Relaxed surfaces of B2S3 (Cm)

Miller indices refer to the conventional cell with roughly a = 10.4 Å, b = 18.8 Å, c = 4.2 Å, beta = 110.4°. A slab's termination, or an adsorbate's site, needn't be the most stable one. Unless it was free, the lattice is the bulk crystal's, which may come from another functional.

A (20-1) slab (18 B and 27 S atoms), relaxed in r2SCAN with the first 15 atoms held:
45
Lattice="10.8664 0 0 -5.4356 9.4092 0 0 0 21.1443" pbc="T T F"
S 5.829 0.353 10.572
S 0.434 0.752 10.564
B 2.259 0.8 10.564
B 4.992 1.938 10.568
S 8.648 1.978 10.567
S 3.213 2.317 10.57
B -0.437 2.357 10.564
S 5.867 3.542 10.58
B 7.694 3.493 10.569
S 0.399 3.941 10.57
S -2.61 5.224 10.572
B -0.819 5.292 10.568
S 0.132 6.852 10.58
B -0.824 8.409 10.569
S -2.613 8.478 10.567
B 4.075 0.346 6.81
S 7.73 0.386 6.813
S 2.295 0.724 6.81
B 9.51 0.764 6.812
S 4.95 1.95 6.811
B 6.777 1.9 6.812
S -0.521 2.35 6.81
S 7.338 3.632 6.813
B -1.739 3.701 6.81
S -0.788 5.261 6.811
B -1.744 6.819 6.812
S -3.532 6.886 6.813
S -0.526 8.171 6.813
B -4.095 8.616 6.812
S 4.947 8.57 6.805
S 3.734 0.648 14.327
B 5.525 0.577 14.333
S 6.741 1.93 14.336
S 1.346 2.333 14.324
B 3.173 2.38 14.325
B 5.905 3.515 14.334
S -1.307 3.558 14.327
B 0.474 3.938 14.325
S 4.126 3.895 14.336
B -2.264 5.073 14.333
S 6.778 5.119 14.344
S 1.309 5.521 14.336
S -1.701 6.803 14.336
B 0.09 6.871 14.334
S 1.042 8.429 14.344

A (010) slab (24 B and 36 S atoms), relaxed in r2SCAN:
60
Lattice="8.3638 0 0 -0.553 9.7779 0 0 0 32.4225" pbc="T T F"
S 6.627 0.558 7.356
S 4.375 8.024 8.425
B 5.299 0.013 8.531
S -0.372 8.108 8.569
B 7.283 9.758 8.66
S 4.504 1.231 9.634
S 8.129 1.261 9.896
S 5.219 5.819 10.144
S 1.154 6.036 10.098
B 4.52 7.504 10.156
B 0.309 7.658 10.207
B 4.206 0.368 11.187
S 2.43 3.643 11.265
S 6.676 3.634 11.407
B 0.032 0.424 11.458
S 4.17 8.454 11.639
B 1.637 5.236 11.679
B 5.765 5.168 11.756
S 0.086 8.521 11.767
S 3.641 1.117 12.76
B 2.908 2.79 12.767
B 7.157 2.834 12.936
S 8.06 1.244 13.049
S 1.322 5.951 13.296
S 5.452 5.996 13.308
S 2.739 3.273 14.519
S 6.868 3.367 14.643
B 1.91 4.857 14.634
B 6.051 4.961 14.672
S 1.515 5.703 16.211
S 5.646 5.845 16.211
S 6.868 3.367 17.779
B 1.91 4.857 17.788
B 6.051 4.961 17.75
S 2.739 3.273 17.903
S 1.322 5.951 19.127
S 5.452 5.996 19.115
S 8.06 1.244 19.373
B 7.157 2.834 19.487
S 3.641 1.117 19.662
B 2.908 2.79 19.655
B 1.637 5.236 20.743
B 5.765 5.168 20.667
S 0.086 8.521 20.656
S 4.17 8.454 20.784
B 0.032 0.424 20.965
S 6.676 3.634 21.015
B 4.206 0.368 21.235
S 2.43 3.643 21.157
B 0.309 7.658 22.216
S 5.219 5.819 22.279
S 1.154 6.036 22.325
B 4.52 7.504 22.266
S 8.129 1.261 22.527
S 4.504 1.231 22.789
B 7.283 9.758 23.763
B 5.299 0.013 23.892
S -0.372 8.108 23.853
S 4.375 8.024 23.997
S 6.627 0.558 25.067

A (22-1) slab (18 B and 27 S atoms), relaxed in r2SCAN with the first 15 atoms held:
45
Lattice="10.8641 0 0 -3.6094 10.136 0 0 0 23.5059" pbc="T T F"
S 6.386 8.738 10.295
B 9.041 0.048 10.873
S 7.251 0.109 10.903
S 10.26 1.303 11.378
S 4.864 1.671 11.539
B 6.69 1.716 11.544
S 2.212 2.814 11.988
B 9.425 2.773 11.968
S 7.644 3.123 12.111
B 3.993 3.166 12.125
B 1.258 4.224 12.547
S -0.568 4.26 12.575
S 4.828 4.638 12.712
S 1.819 5.83 13.192
B 3.609 5.895 13.211
S -2.891 9.963 6.998
B 0.034 1.339 7.503
S 9.065 1.453 7.531
S 1.234 2.671 7.953
B 8.516 3.048 8.144
S 6.675 3.031 8.15
B 0.385 4.11 8.55
S 4.032 4.185 8.576
S -1.397 4.462 8.721
B 5.817 4.542 8.687
B 3.07 5.593 9.119
S 1.251 5.62 9.164
S 6.652 6.045 9.204
B 5.432 7.281 9.728
S 3.643 7.207 9.753
S 4.561 7.336 13.827
B 3.603 8.789 14.349
S 1.807 8.853 14.363
S 4.809 10.066 14.851
S 3.022 0.259 15.034
B 4.858 0.313 15.005
B 7.573 1.39 15.428
S 0.383 1.463 15.485
B 2.178 1.785 15.507
S 5.793 1.721 15.599
B -0.619 2.897 15.895
S 3.038 3.359 15.946
S 8.44 2.903 16.012
B 1.663 4.373 16.154
S -0.022 4.612 16.331

A (11-1) slab (36 B and 54 S atoms), relaxed in r2SCAN with the first 32 atoms held:
90
Lattice="10.8664 0 0 1.827 17.3765 0 0 0 25.8285" pbc="T T F"
S 0.779 4.746 10.876
S 7.126 13.434 10.876
B 1.735 6.154 11.54
B 8.082 14.843 11.54
S 3.524 6.217 11.568
S 9.871 14.905 11.568
S 11.384 7.373 12.129
S 6.864 16.061 12.129
S 5.912 7.736 12.295
B 4.087 7.779 12.316
S 12.259 16.424 12.295
B 10.434 16.467 12.316
B 5.874 0.114 12.812
S 2.218 0.151 12.829
B 1.354 8.803 12.812
S 8.565 8.839 12.829
B 0.437 0.494 12.99
S 7.653 0.455 12.978
S 3.134 9.143 12.978
B 6.784 9.182 12.99
B 3.173 1.515 13.487
S 4.999 1.555 13.518
B 9.519 10.204 13.487
S 11.346 10.243 13.518
S 10.468 1.919 13.682
S 5.948 10.607 13.682
S 2.61 3.075 14.239
S 8.957 11.763 14.239
B 0.819 3.138 14.265
B 7.166 11.826 14.265
S 10.734 4.538 14.952
S 6.215 13.226 14.952
S 4.497 6.33 7.673
B 2.907 6.842 7.924
S 8.248 13.106 7.857
S 10.756 14.908 7.882
S 6.919 7.985 8.119
B 8.97 14.763 8.099
S 1.393 7.552 8.184
B 5.137 8.035 8.247
S 9.534 9.441 8.162
S 2.281 16.612 8.199
B 11.32 16.572 8.328
S 7.752 16.078 8.403
B 7.769 9.567 8.644
S 3.1 0.374 8.656
B 2.3 9.107 8.744
B 6.753 0.247 8.775
S 8.531 0.629 8.821
S 4.106 9.412 8.796
B 1.319 0.689 8.875
B 4.063 1.721 9.328
S 5.885 1.782 9.285
B 10.433 10.555 9.269
S 1.433 10.529 9.371
S 6.923 10.84 9.492
S 0.49 2.108 9.612
B 8.129 12.351 9.637
S 3.502 3.278 10.106
B 1.714 3.328 10.176
S 9.845 11.835 10.334
S 8.931 14.841 15.457
B 7.177 14.765 15.613
B 0.705 5.985 15.699
S 2.491 6.084 15.845
S 10.302 7.232 16.159
S 5.922 15.84 16.289
S 11.322 16.303 16.312
B 9.517 16.356 16.333
B 6.301 11.982 16.527
B 2.955 7.669 16.592
S 4.775 7.671 16.78
S 4.859 10.917 16.768
S 1.276 0.008 16.91
B 11.066 8.676 16.903
S 7.398 8.837 16.939
B 5.622 9.269 16.906
B 6.761 17.32 16.948
S 6.717 0.267 17.098
B 10.362 0.389 17.052
S 1.966 9.026 17.196
B 8.391 10.277 17.302
S 10.197 10.195 17.496
S 7.819 12.02 17.491
B 2.225 1.371 17.606
S 4.072 1.361 17.645
S 9.526 1.806 17.703
S 1.689 2.911 18.334
B 10.723 3.097 18.29
S 10.069 4.599 18.844
